Relaxed crystal structures

Li2CoFe3O8 (P-1), relaxed in r2SCAN+U:
{"group": "P-1", "cell": {"a": 5.646, "b": 5.807, "c": 5.814, "alpha": 119.68, "beta": 117.71, "gamma": 90.53}, "sites": [["Li", "2i", 0.384, 0.615, 0.2533], ["Co", "1a", 0, 0, 0], ["Fe", "1b", 0, 0, 0.5], ["Fe", "1d", 0.5, 0, 0], ["Fe", "1g", 0, 0.5, 0.5], ["O", "2i", 0.2061, 0.2402, 0.4515], ["O", "2i", 0.2259, 0.7351, 0.5051], ["O", "2i", 0.2443, 0.2071, 0.9732], ["O", "2i", 0.2554, 0.7814, 0.9962]]}

Li3CoFeO5 (P21), relaxed in r2SCAN+U:
{"group": "P2_1", "cell": {"a": 5.427, "b": 5.017, "c": 8.37, "beta": 109.08}, "sites": [["Li", "2a", 0.3328, -0.0002, -0.0048], ["Co", "2a", 0.9273, 0.0096, 0.196], ["Fe", "2a", 0.5311, 0.0071, 0.3975], ["Li", "2a", 0.1316, 0, 0.6021], ["Li", "2a", 0.7401, -0.0009, 0.8065], ["O", "2a", 0.3126, 0.3911, 0.9857], ["O", "2a", 0.9306, 0.3601, 0.2019], ["O", "2a", 0.5286, 0.3791, 0.4087], ["O", "2a", 0.1465, 0.396, 0.6144], ["O", "2a", 0.7459, 0.3957, 0.7905]]}

Li4CoFe2O7 (C2), relaxed in r2SCAN+U:
{"group": "C2", "cell": {"a": 9.845, "b": 4.453, "c": 6.986, "beta": 98.55}, "sites": [["Co", "2a", 0, 0, 0], ["Li", "4c", 0.2836, 0.0111, 0.8639], ["Li", "4c", 0.5725, 0.0072, 0.7214], ["Fe", "4c", 0.8577, 0.0048, 0.5724], ["O", "4c", 0.9284, 0.2318, 0.7919], ["O", "4c", 0.2162, 0.2572, 0.6303], ["O", "2b", 0.5, 0.2727, 0.5], ["O", "4c", 0.3672, 0.2763, 0.0665]]}

LiCoFe4O8 (Cm), relaxed in r2SCAN+U:
{"group": "Cm", "cell": {"a": 10.168, "b": 5.96, "c": 5.94, "beta": 125.29}, "sites": [["Li", "2a", 0, 0, 0], ["Co", "2a", 0.3708, 0, 0.631], ["Fe", "2a", 0.3722, 0, 0.1197], ["Fe", "2a", 0.7507, 0, 0.2545], ["Fe", "4b", 0.1292, 0.245, 0.6339], ["O", "2a", 0.1413, 0, 0.4098], ["O", "2a", 0.1331, 0, 0.8639], ["O", "2a", 0.6208, 0, 0.3896], ["O", "2a", 0.6153, 0, 0.8576], ["O", "4b", 0.3674, 0.2301, 0.8724], ["O", "4b", 0.3817, 0.2384, 0.3825]]}

LiCoFe4O8 (F-43m), relaxed in r2SCAN+U:
{"group": "F-43m", "cell": {"a": 8.381}, "sites": [["Li", "4a", 0, 0, 0], ["Co", "4c", 0.25, 0.25, 0.25], ["Fe", "16e", 0.6273, 0.6273, 0.6273], ["O", "16e", 0.3834, 0.3834, 0.3834], ["O", "16e", 0.8646, 0.8646, 0.8646]]}
